Relaxed structures from a DFT study of atomic Cl adsorbed on Mo(111)

They can include metastable forms and reference structures, such as a clean host or a free molecule. Learned potentials proposed many of the starting structures, and made any amorphous part.

A slab (ClMo84), relaxed in rev-vdW-DF2 with the first 42 atoms held:
85
Lattice="11.7814 0 0 -5.8907 10.203 0 0 0 25" pbc="T T F"
Mo 9.257 0.486 6
Mo 1.683 1.943 6
Mo 5.891 3.401 6
Mo -1.683 4.859 6
Mo 2.525 6.316 6
Mo 6.732 7.774 6
Mo -0.841 9.231 6
Mo 6.732 0.972 6.909
Mo -0.841 2.429 6.909
Mo 3.366 3.887 6.909
Mo 7.574 5.344 6.909
Mo 0 6.802 6.909
Mo 4.208 8.26 6.909
Mo -3.366 9.717 6.909
Mo 0 0 7.818
Mo 4.208 1.458 7.818
Mo 8.415 2.915 7.818
Mo 0.842 4.373 7.818
Mo 5.049 5.83 7.818
Mo -2.525 7.288 7.818
Mo 1.683 8.745 7.818
Mo 9.257 0.486 8.727
Mo 1.683 1.943 8.727
Mo 5.891 3.401 8.727
Mo -1.683 4.859 8.727
Mo 2.525 6.316 8.727
Mo 6.732 7.774 8.727
Mo -0.841 9.231 8.727
Mo 6.732 0.972 9.636
Mo -0.841 2.429 9.636
Mo 3.366 3.887 9.636
Mo 7.574 5.344 9.636
Mo 0 6.802 9.636
Mo 4.208 8.26 9.636
Mo -3.366 9.717 9.636
Mo 0 0 10.545
Mo 4.208 1.458 10.545
Mo 8.415 2.915 10.545
Mo 0.842 4.373 10.545
Mo 5.049 5.83 10.545
Mo -2.525 7.288 10.545
Mo 1.683 8.745 10.545
Mo 9.255 0.489 11.468
Mo 1.684 1.94 11.465
Mo 5.889 3.4 11.468
Mo -1.684 4.86 11.461
Mo 2.523 6.319 11.463
Mo 6.732 7.774 11.467
Mo -0.84 9.231 11.469
Mo 6.735 0.973 12.41
Mo -0.845 2.42 12.391
Mo 3.366 3.881 12.398
Mo 7.561 5.34 12.357
Mo -0.003 6.805 12.392
Mo 4.205 8.256 12.399
Mo -3.365 9.704 12.408
Mo -0.001 0.004 13.296
Mo 4.204 1.446 13.299
Mo 8.404 2.927 13.303
Mo 0.844 4.368 13.287
Mo 5.047 5.827 13.295
Mo -2.539 7.275 13.303
Mo 1.676 8.75 13.294
Mo -1.684 4.852 14.197
Mo 9.242 0.499 14.291
Mo 1.679 1.938 14.282
Mo 5.888 3.397 14.276
Mo 2.525 6.316 14.282
Mo 6.727 7.766 14.273
Mo -0.863 9.221 14.291
Mo 6.739 0.985 15.041
Mo -0.861 2.443 15.018
Mo 3.362 3.876 15.022
Mo 7.541 5.344 15.034
Mo -0.022 6.789 15.013
Mo 4.207 8.264 15.022
Mo -3.37 9.686 15.041
Mo 11.77 0 15.741
Mo 4.197 1.445 15.746
Mo 0.839 4.371 15.736
Mo 1.669 8.743 15.739
Mo 8.451 2.954 15.796
Mo 4.967 5.838 15.758
Mo -2.508 7.231 15.793
Cl 8.339 5.196 17.39

A slab (ClMo84), relaxed in rev-vdW-DF2 with the first 42 atoms held:
85
Lattice="11.7814 0 0 -5.8907 10.203 0 0 0 25" pbc="T T F"
Mo 9.257 0.486 6
Mo 1.683 1.943 6
Mo 5.891 3.401 6
Mo -1.683 4.859 6
Mo 2.525 6.316 6
Mo 6.732 7.774 6
Mo -0.841 9.231 6
Mo 6.732 0.972 6.909
Mo -0.841 2.429 6.909
Mo 3.366 3.887 6.909
Mo 7.574 5.344 6.909
Mo 0 6.802 6.909
Mo 4.208 8.26 6.909
Mo -3.366 9.717 6.909
Mo 0 0 7.818
Mo 4.208 1.458 7.818
Mo 8.415 2.915 7.818
Mo 0.842 4.373 7.818
Mo 5.049 5.83 7.818
Mo -2.525 7.288 7.818
Mo 1.683 8.745 7.818
Mo 9.257 0.486 8.727
Mo 1.683 1.943 8.727
Mo 5.891 3.401 8.727
Mo -1.683 4.859 8.727
Mo 2.525 6.316 8.727
Mo 6.732 7.774 8.727
Mo -0.841 9.231 8.727
Mo 6.732 0.972 9.636
Mo -0.841 2.429 9.636
Mo 3.366 3.887 9.636
Mo 7.574 5.344 9.636
Mo 0 6.802 9.636
Mo 4.208 8.26 9.636
Mo -3.366 9.717 9.636
Mo 0 0 10.545
Mo 4.208 1.458 10.545
Mo 8.415 2.915 10.545
Mo 0.842 4.373 10.545
Mo 5.049 5.83 10.545
Mo -2.525 7.288 10.545
Mo 1.683 8.745 10.545
Mo 9.255 0.485 11.466
Mo 1.683 1.944 11.467
Mo 5.889 3.399 11.466
Mo -1.681 4.857 11.466
Mo 2.523 6.318 11.466
Mo 6.733 7.775 11.464
Mo -0.841 9.233 11.467
Mo 6.726 0.96 12.361
Mo -0.849 2.429 12.402
Mo 3.363 3.88 12.397
Mo 7.577 5.334 12.397
Mo 0 6.801 12.4
Mo 4.205 8.256 12.398
Mo -3.364 9.716 12.404
Mo 0.001 0.004 13.295
Mo 4.214 1.452 13.306
Mo 8.401 2.901 13.299
Mo 0.839 4.37 13.292
Mo 5.048 5.835 13.292
Mo -2.534 7.284 13.293
Mo 1.672 8.755 13.301
Mo 5.889 3.392 14.236
Mo 9.241 0.489 14.253
Mo 1.69 1.939 14.291
Mo -1.694 4.851 14.281
Mo 2.516 6.325 14.289
Mo 6.726 7.774 14.282
Mo -0.844 9.234 14.283
Mo -0.87 2.432 15.027
Mo 3.376 3.886 15.018
Mo 7.57 5.317 15.024
Mo -0.009 6.801 15.023
Mo 4.202 8.273 15.022
Mo -3.363 9.715 15.032
Mo 6.727 0.964 15.061
Mo 11.778 0 15.741
Mo 0.835 4.367 15.738
Mo 5.035 5.828 15.737
Mo -2.534 7.278 15.741
Mo 4.161 1.472 15.774
Mo 8.402 2.929 15.805
Mo 1.696 8.688 15.766
Cl 7.04 1.542 17.462
